Relaxed point defects in Y3AlO6 (Cmc21)

Each is one defect in a periodic cell, named by the atoms that it adds and removes. Nearby atoms may have rearranged, and its site needn't be the most stable one. Unless it was free, the lattice is the bulk crystal's, which may come from another functional.

One interstitial Cu atom (Al8CuO48Y24, charge +3), loosely relaxed in r2SCAN:
81
Lattice="-8.8177 0 5.3543 -8.8177 0 -5.3543 0 -11.0504 0" pbc="T T T"
Y -8.846 -9.88 -5.305
Al -8.898 -3.38 -4.985
O -8.865 -5.015 -4.289
O -7.325 -2.775 -4.299
O -8.747 -7.869 -4.006
O -10.109 -2.56 -4.036
O -10.242 -10.844 -3.856
O -7.415 -10.891 -3.839
Y -4.306 -6.782 -2.57
Y -13.168 -6.619 -2.639
Y -8.871 -1.092 -2.624
Y -10.499 -4.337 -2.507
Y -6.088 -9.901 -2.384
Y -11.522 -9.83 -2.423
Y -7.165 -4.377 -2.336
Al -8.753 -7.691 -2.249
Al -13.315 -2.129 -2.248
Al -4.444 -2.133 -2.221
O -8.727 -6.034 -1.613
O -13.286 -0.497 -1.524
O -4.44 -0.493 -1.533
O -10.105 -8.428 -1.373
O -8.848 -3.149 -1.391
O -11.949 -2.874 -1.44
O -5.803 -2.9 -1.36
O -3.094 -2.907 -1.358
O -14.836 -2.738 -1.414
O -4.343 -8.704 -1.285
O -13.21 -8.617 -1.285
O -7.422 -8.445 -1.35
O -5.787 -5.717 -1.293
O -11.683 -5.674 -1.166
O -10.248 -0.15 -1.196
O -7.422 -0.17 -1.187
O -2.98 -5.704 -1.14
O -14.628 -5.305 -1.105
Y -8.802 -9.934 0.041
Y -4.411 -4.374 -0.001
Cu -15.128 -3.945 -0.008
Y -15.923 -6.774 0.229
Y -10.423 -6.821 0.234
Y -7.051 -6.766 0.205
Y -12.531 -4.229 0.245
Y -6.169 -1.202 0.245
Y -11.565 -1.1 0.222
Y -14.877 -0.956 0.238
Y -1.68 -6.706 0.278
Al -8.968 -3.428 0.347
Y -2.756 -1.126 0.27
Al -13.193 -8.868 0.459
Al -4.352 -8.898 0.471
O -8.755 -5.071 1.015
O -10.546 -2.998 1.037
O -13.251 -10.521 1.12
O -4.355 -10.533 1.158
O -11.797 -8.246 1.339
O -5.695 -8.135 1.334
O -14.665 -5.094 1.343
O -7.713 -2.584 1.271
O -14.508 -8.058 1.352
O -3.033 -8.107 1.372
O -8.744 -7.925 1.365
O -4.504 -2.373 1.369
O -13.274 -2.299 1.365
O -10.205 -11.011 1.502
O -7.368 -10.877 1.499
O -5.805 -5.392 1.481
O -3.012 -5.339 1.486
O -11.684 -5.58 1.595
Y -7.26 -4.362 2.66
Y -8.748 -1.103 2.783
Y -11.482 -9.915 2.938
Y -6.084 -9.814 2.895
Y -10.522 -4.388 3.007
Al -8.786 -7.653 3.107
O -8.784 -5.984 3.729
O -10.118 -8.411 4
O -7.389 -8.307 3.994
O -8.862 -3.166 3.984
O -10.228 -0.176 4.199
O -7.417 -0.041 4.172

One interstitial Cu atom (Al8CuO48Y24, charge -1), loosely relaxed in r2SCAN:
81
Lattice="-8.8177 0 5.3543 -8.8177 0 -5.3543 0 -11.0504 0" pbc="T T T"
Al -8.833 -3.412 -4.936
O -8.826 -5.053 -4.253
O -10.183 -2.655 -4.074
O -8.824 -7.867 -4.011
O -7.507 -2.67 -4.047
O -10.354 -10.846 -3.938
O -7.594 -10.754 -3.896
Y -9.027 -1.1 -2.747
Y -6.101 -9.982 -2.493
Y -11.587 -9.858 -2.454
Y -10.494 -4.372 -2.452
Y -7.114 -4.431 -2.42
Cu -6.513 -1.586 -2.398
Al -8.804 -7.709 -2.255
Al -4.366 -2.062 -2.337
Al -13.207 -2.148 -2.234
O -8.777 -6.055 -1.582
O -13.202 -0.497 -1.577
O -4.068 -0.452 -1.48
O -7.49 -8.484 -1.356
O -10.186 -8.409 -1.39
O -11.825 -2.894 -1.414
O -3.073 -2.923 -1.413
O -13.24 -8.676 -1.322
O -4.429 -8.706 -1.332
O -8.812 -3.19 -1.33
O -14.536 -2.921 -1.349
O -5.804 -5.784 -1.225
O -14.634 -5.723 -1.221
O -11.79 -5.709 -1.23
O -2.979 -5.71 -1.231
O -5.745 -3.043 -1.172
O -7.526 -0.262 -1.161
O -10.28 -0.121 -1.246
Y -8.833 -9.92 0
Y -13.19 -4.398 -0.007
Y -4.387 -4.403 -0.014
Y -15.922 -6.717 0.229
Y -10.505 -6.717 0.223
Y -7.113 -6.72 0.236
Y -1.7 -6.707 0.222
Y -11.495 -1.197 0.219
Y -2.716 -1.187 0.171
Y -14.882 -1.166 0.345
Y -6.08 -1.173 0.313
Al -13.212 -8.917 0.426
Al -4.443 -8.91 0.416
Al -8.763 -3.383 0.425
O -13.197 -10.569 1.076
O -4.497 -10.539 1.133
O -8.775 -5.037 1.085
O -14.567 -8.182 1.293
O -11.86 -8.176 1.291
O -3.085 -8.161 1.285
O -5.77 -8.147 1.319
O -10.095 -2.631 1.304
O -7.429 -2.636 1.338
O -12.972 -2.497 1.273
O -8.823 -7.889 1.35
O -11.785 -5.4 1.448
O -4.385 -2.354 1.371
O -10.218 -10.904 1.458
O -7.408 -10.867 1.479
O -14.624 -5.373 1.462
O -5.813 -5.361 1.457
O -2.973 -5.375 1.464
Y -13.205 -6.715 2.672
Y -4.409 -6.671 2.659
Y -8.78 -1.154 2.687
Y -11.506 -9.907 2.923
Y -6.11 -9.895 2.935
Y -7.096 -4.361 2.918
Y -10.528 -4.344 2.879
Al -8.824 -7.662 3.097
O -8.804 -6.022 3.774
O -10.183 -8.397 3.966
O -7.484 -8.42 3.974
O -8.816 -3.194 4.025
O -10.144 -0.189 4.127
O -7.356 -0.182 4.166
Y -8.832 -9.89 5.31

One interstitial Cu atom (Al8CuO48Y24, charge +2, atomic moments summing to 0.9 μB), loosely relaxed in r2SCAN:
81
Lattice="-8.8177 0 5.3543 -8.8177 0 -5.3543 0 -11.0504 0" pbc="T T T"
Y -8.832 -9.902 -5.342
Al -8.937 -3.357 -4.953
O -8.883 -5.002 -4.27
O -7.424 -2.71 -4.195
O -8.774 -7.869 -4.004
O -10.181 -2.575 -4.015
O -7.399 -10.877 -3.869
O -10.232 -10.85 -3.877
Y -13.196 -6.643 -2.654
Y -8.841 -1.11 -2.656
Y -4.365 -6.705 -2.625
Y -10.495 -4.352 -2.484
Y -6.085 -9.892 -2.409
Y -11.514 -9.85 -2.427
Y -7.146 -4.38 -2.325
Al -8.772 -7.682 -2.249
Al -13.277 -2.133 -2.233
Al -4.417 -2.143 -2.236
O -8.748 -6.03 -1.589
O -4.425 -0.494 -1.56
O -13.244 -0.488 -1.541
O -10.12 -8.423 -1.366
O -7.432 -8.436 -1.362
O -8.843 -3.151 -1.354
O -11.916 -2.895 -1.386
O -5.775 -2.898 -1.367
O -14.729 -2.779 -1.386
O -4.371 -8.677 -1.301
O -13.217 -8.642 -1.299
O -3.075 -2.897 -1.345
O -11.708 -5.714 -1.197
O -5.793 -5.707 -1.227
O -2.983 -5.693 -1.182
O -10.228 -0.166 -1.211
O -7.405 -0.177 -1.208
O -14.636 -5.418 -1.098
Y -8.795 -9.924 0.012
Y -4.397 -4.371 0.011
Y -12.78 -4.34 0.103
Cu -15.289 -3.982 0.063
Y -15.919 -6.787 0.227
Y -10.43 -6.775 0.246
Y -7.067 -6.757 0.219
Y -6.125 -1.183 0.237
Y -11.531 -1.116 0.244
Y -14.876 -1.011 0.223
Y -1.692 -6.701 0.251
Y -2.751 -1.128 0.256
Al -13.196 -8.878 0.448
Al -8.887 -3.377 0.395
Al -4.37 -8.894 0.452
O -13.233 -10.53 1.109
O -4.371 -10.54 1.125
O -8.788 -5.03 1.062
O -11.831 -8.182 1.33
O -5.718 -8.153 1.331
O -14.528 -8.103 1.338
O -10.288 -2.717 1.25
O -7.551 -2.614 1.276
O -3.045 -8.121 1.352
O -8.762 -7.908 1.363
O -14.653 -5.204 1.438
O -4.456 -2.365 1.378
O -13.227 -2.344 1.355
O -10.214 -10.901 1.479
O -7.383 -10.885 1.475
O -11.717 -5.463 1.527
O -5.804 -5.398 1.477
O -3.006 -5.349 1.482
Y -7.199 -4.364 2.724
Y -8.803 -1.128 2.706
Y -11.498 -9.874 2.928
Y -6.094 -9.854 2.896
Y -10.51 -4.354 2.963
Al -8.79 -7.66 3.109
O -8.78 -6.001 3.75
O -10.128 -8.412 3.997
O -7.413 -8.36 3.992
O -8.844 -3.164 4.012
O -7.416 -0.108 4.148
O -10.238 -0.176 4.164

One interstitial Cu atom (Al16CuO96Y48, charge +1), relaxed in r2SCAN:
161
Lattice="8.8177 0 10.7086 -8.8177 0 10.7086 8.8177 -11.0504 0" pbc="T T T"
O 5.757 -8.163 1.305
O 1.328 -2.638 1.325
Y 4.411 -6.678 2.656
Y -0.021 -1.141 2.68
Y 6.105 -9.879 2.908
Y 1.655 -4.393 2.875
O 4.407 -8.686 4.034
O 7.484 -8.429 3.985
O -0.068 -3.159 4.03
O 3.012 -2.901 4.022
O 5.92 -5.758 4.105
O 3.057 -5.686 4.148
O -1.433 -0.175 4.144
O 1.404 -0.162 4.14
Y 8.803 -9.906 5.346
Y 4.683 -4.436 5.309
Y 1.715 -6.735 5.551
Y 7.172 -6.744 5.6
Y -2.771 -1.125 5.591
Y 2.746 -1.014 5.601
Cu 2.285 -3.796 5.685
Al 4.411 -8.897 5.786
Al -0.174 -3.334 5.781
O 4.386 -10.543 6.46
O 13.214 -10.535 6.452
O -0.074 -4.972 6.483
O 8.822 -5.038 6.455
O 7.425 -2.663 6.648
O 1.202 -2.522 6.641
O 5.761 -8.163 6.669
O 3.07 -8.125 6.665
O 11.884 -8.141 6.673
O 8.835 -7.895 6.718
O -1.471 -2.595 6.696
O 4.379 -2.36 6.692
O 7.383 -10.854 6.819
O 10.224 -10.824 6.828
O 5.868 -5.408 6.828
O 2.977 -5.268 6.79
Y 4.406 -6.675 8.038
Y -0.041 -1.103 8.043
Y 2.698 -9.884 8.273
Y 6.089 -9.871 8.278
Y 11.512 -9.856 8.294
Y 7.123 -4.361 8.289
Y -1.752 -4.333 8.279
Y 1.624 -4.395 8.354
Al 0.001 -7.671 8.46
Al 8.81 -7.671 8.469
Al 4.378 -2.16 8.453
Al -4.441 -2.138 8.47
O -0.001 -6.023 9.143
O 8.8 -6.022 9.14
O -4.44 -0.489 9.144
O 4.375 -0.51 9.126
O 1.342 -8.425 9.342
O 7.459 -8.417 9.344
O 3.02 -2.909 9.325
O 5.729 -2.905 9.332
O 4.399 -8.676 9.389
O 13.221 -8.689 9.39
O 10.154 -8.413 9.357
O -0.034 -3.155 9.391
O 8.8 -3.164 9.389
O -3.099 -2.885 9.362
O -3.013 -5.695 9.495
O 2.971 -5.719 9.479
O 5.806 -5.705 9.494
O 11.797 -5.697 9.495
O -7.423 -0.179 9.493
O -1.449 -0.167 9.509
O 1.385 -0.165 9.498
O 7.38 -0.174 9.49
Y -0.019 -9.914 10.702
Y 8.796 -9.906 10.721
Y -4.43 -4.382 10.712
Y 4.391 -4.386 10.702
Y -1.714 -6.704 10.93
Y 7.107 -6.699 10.949
Y 10.508 -6.708 10.939
Y 2.689 -1.171 10.937
Y 6.084 -1.172 10.938
Y 1.694 -6.719 10.958
Y -6.131 -1.175 10.952
Y -2.742 -1.167 10.964
Al 4.404 -8.901 11.142
Al 13.221 -8.909 11.141
Al -0.022 -3.363 11.142
Al 8.799 -3.374 11.141
O 13.216 -10.558 11.807
O 4.399 -10.547 11.822
O -0.022 -5.017 11.805
O 8.804 -5.022 11.82
O 3.056 -8.156 12.022
O 5.753 -8.156 12.02
O 11.876 -8.159 12.021
O -1.369 -2.624 12.022
O 1.333 -2.627 12.015
O 7.445 -2.627 12.008
O -0.007 -7.887 12.059
O 8.808 -7.883 12.066
O -4.45 -2.365 12.089
O 4.386 -2.364 12.062
O 1.395 -10.877 12.17
O 7.39 -10.874 12.181
O 10.221 -10.877 12.174
O 16.207 -10.884 12.168
O -3.008 -5.354 12.163
O 2.981 -5.357 12.164
O 11.792 -5.364 12.172
O 5.804 -5.349 12.162
Y 4.406 -6.662 13.386
Y -0.013 -1.141 13.389
Y 2.697 -9.867 13.601
Y 6.1 -9.869 13.626
Y 11.527 -9.891 13.621
Y -1.656 -4.379 13.575
Y 1.706 -4.349 13.622
Y 7.081 -4.334 13.606
Al 0.011 -7.675 13.811
Al 8.814 -7.676 13.816
Al -4.44 -2.162 13.837
Al 4.386 -2.139 13.815
O 0.036 -6.026 14.474
O 8.858 -6.029 14.495
O -4.436 -0.518 14.518
O 4.386 -0.489 14.486
O 4.402 -8.69 14.741
O 1.358 -8.419 14.692
O 7.467 -8.412 14.7
O 10.168 -8.421 14.696
O -0.012 -3.17 14.738
O -3.067 -2.923 14.674
O 3.038 -2.884 14.697
O 5.734 -2.882 14.697
O 3.009 -5.689 14.849
O 5.83 -5.691 14.848
O 1.392 -0.166 14.849
O -1.435 -0.173 14.853
Y 8.8 -9.911 16.062
Y 4.404 -4.366 16.064
Y 1.712 -6.692 16.292
Y 7.115 -6.682 16.307
Y -2.716 -1.166 16.301
Y 2.672 -1.176 16.3
Al 4.41 -8.881 16.495
Al -0.02 -3.391 16.49
O 5.765 -8.15 17.373
O 8.833 -7.862 17.412
O 1.31 -2.623 17.377
O 4.364 -2.346 17.426
O 7.387 -10.883 17.525
O 10.214 -10.864 17.53
O 2.988 -5.339 17.525
O 5.802 -5.349 17.528
Y 4.395 -6.66 18.739
Y -0.016 -1.143 18.739
Y 6.093 -9.875 18.976
Y 1.69 -4.353 18.972
O 7.464 -8.419 20.036
O 3.031 -2.89 20.059

One interstitial Cu atom (Al16CuO96Y48, atomic moments summing to 0.7 μB), relaxed in r2SCAN:
161
Lattice="8.8177 0 10.7086 -8.8177 0 10.7086 8.8177 -11.0504 0" pbc="T T T"
O 5.756 -8.157 1.298
O 1.375 -2.64 1.322
Y 4.424 -6.663 2.675
Y 0.022 -1.148 2.689
Y 6.108 -9.882 2.892
Y 1.725 -4.35 2.925
O 4.413 -8.689 4.031
O 7.451 -8.405 3.964
O 0.017 -3.174 4.049
O 3.08 -2.895 4.014
O 3.007 -5.708 4.141
O 5.839 -5.695 4.135
O -1.421 -0.184 4.125
O 1.426 -0.173 4.16
Y 8.783 -9.894 5.325
Y 4.439 -4.38 5.355
Y 1.704 -6.697 5.581
Y 7.123 -6.698 5.587
Y -2.763 -1.156 5.551
Y 2.751 -1.137 5.639
Al 4.394 -8.898 5.781
Al -0.009 -3.374 5.798
O 4.362 -10.546 6.449
O 13.232 -10.555 6.455
O -0.008 -5.02 6.478
O 8.845 -5.037 6.455
O -1.375 -2.617 6.647
O 5.742 -8.153 6.661
O 11.886 -8.168 6.657
O 3.051 -8.147 6.663
O 8.807 -7.876 6.707
O 1.333 -2.635 6.693
O 7.522 -2.636 6.67
O 4.59 -2.441 6.684
O 7.28 -10.84 6.787
O 10.07 -10.793 6.814
O 5.843 -5.367 6.818
O 2.995 -5.346 6.819
Y 4.416 -6.665 8.023
Y -0.235 -1.094 7.988
Y 11.521 -9.907 8.211
Y 2.702 -9.885 8.263
Y 6.055 -9.839 8.28
Y 1.671 -4.45 8.287
Y -1.706 -4.365 8.275
Y 7.152 -4.375 8.263
Cu 2.255 -1.617 8.291
Al 4.533 -2.133 8.442
Al 0.003 -7.688 8.469
Al 8.824 -7.689 8.463
Al -4.402 -2.144 8.463
O 0.014 -6.034 9.131
O 8.841 -6.041 9.139
O -4.414 -0.495 9.132
O 4.644 -0.515 9.242
O 10.156 -8.46 9.349
O 1.352 -8.429 9.348
O 7.464 -8.418 9.343
O -3.037 -2.877 9.336
O 4.388 -8.682 9.4
O 13.208 -8.71 9.387
O -0.002 -3.174 9.379
O 8.852 -3.184 9.399
O 3.166 -2.977 9.399
O 5.835 -2.933 9.357
O -2.987 -5.702 9.496
O 3 -5.739 9.501
O 5.839 -5.723 9.492
O 11.827 -5.714 9.502
O 1.374 -0.256 9.517
O -7.373 -0.182 9.498
O 7.477 -0.18 9.506
O -1.473 -0.132 9.501
Y 0.029 -9.917 10.712
Y 8.817 -9.911 10.71
Y -4.4 -4.387 10.711
Y 4.448 -4.407 10.712
Y -1.691 -6.704 10.945
Y 7.133 -6.706 10.947
Y 10.524 -6.702 10.947
Y -6.095 -1.177 10.949
Y 6.162 -1.187 10.94
Y 1.716 -6.715 10.966
Y -2.72 -1.171 10.969
Y 2.772 -1.148 11.033
Al 13.216 -8.907 11.14
Al 0.022 -3.367 11.136
Al 4.409 -8.908 11.152
Al 8.846 -3.394 11.152
O 4.423 -10.559 11.814
O 0.029 -5.018 11.807
O 8.844 -5.044 11.819
O 13.212 -10.541 11.857
O 3.064 -8.167 12.039
O 5.765 -8.163 12.021
O 11.877 -8.15 12.027
O -1.328 -2.624 12.014
O 1.375 -2.618 12.018
O 7.504 -2.648 12.041
O 0.005 -7.882 12.063
O 8.823 -7.898 12.073
O -4.4 -2.364 12.074
O 4.444 -2.368 12.079
O 1.435 -10.885 12.182
O 7.414 -10.881 12.173
O 10.247 -10.861 12.178
O 16.244 -10.874 12.176
O -2.976 -5.352 12.169
O 3.019 -5.36 12.175
O 5.852 -5.366 12.183
O 11.827 -5.35 12.173
Y 4.425 -6.673 13.394
Y 0.013 -1.141 13.387
Y 2.717 -9.89 13.644
Y 6.116 -9.882 13.627
Y 11.533 -9.862 13.64
Y -1.679 -4.354 13.616
Y 1.714 -4.361 13.618
Y 7.14 -4.364 13.631
Al -0.001 -7.667 13.813
Al 8.818 -7.673 13.825
Al 4.425 -2.165 13.827
Al -4.4 -2.148 13.829
O 0.009 -6.02 14.482
O 8.826 -6.026 14.503
O -4.385 -0.495 14.491
O 4.417 -0.516 14.502
O 4.422 -8.691 14.747
O 1.339 -8.423 14.694
O 7.469 -8.418 14.703
O 10.166 -8.418 14.706
O 0.024 -3.165 14.743
O -3.032 -2.896 14.673
O 3.069 -2.905 14.695
O 5.769 -2.912 14.703
O -1.388 -0.166 14.842
O 3 -5.707 14.852
O 5.832 -5.705 14.859
O 1.424 -0.171 14.851
Y 8.82 -9.911 16.072
Y 4.412 -4.394 16.068
Y 1.703 -6.707 16.302
Y 7.121 -6.705 16.31
Y -2.671 -1.193 16.289
Y 2.706 -1.176 16.301
Al 4.431 -8.906 16.499
Al 0.038 -3.389 16.495
O 5.772 -8.163 17.386
O 8.825 -7.885 17.425
O 1.389 -2.65 17.377
O 4.411 -2.363 17.421
O 7.41 -10.887 17.534
O 10.226 -10.887 17.528
O 3.008 -5.372 17.533
O 5.826 -5.359 17.532
Y 4.414 -6.691 18.746
Y 0.019 -1.157 18.744
Y 6.123 -9.907 19.008
Y 1.719 -4.367 18.982
O 7.471 -8.422 20.061
O 3.082 -2.909 20.057
